Relaxed structures from a DFT study of a free-standing (0001) film of 2 cation layers cut from wurtzite (P63mc) GaN; bare, faces named by its polarization as cut

They can include metastable forms, forms that only their symmetry keeps from distorting, and reference structures, such as a clean host or a free molecule. Many lattices were held, and may come from another functional. Learned potentials proposed many of the starting structures, and made any amorphous part.

A film (2 Ga and 2 N atoms), relaxed in r2SCAN+rVV10:
4
Lattice="3.1847 0 0 1.5923 2.758 0 0 0 16.5" pbc="T T F"
N 3.155 1.845 6.992
Ga 1.563 0.926 7.061
Ga 3.155 1.844 9.44
N 1.563 0.925 9.508
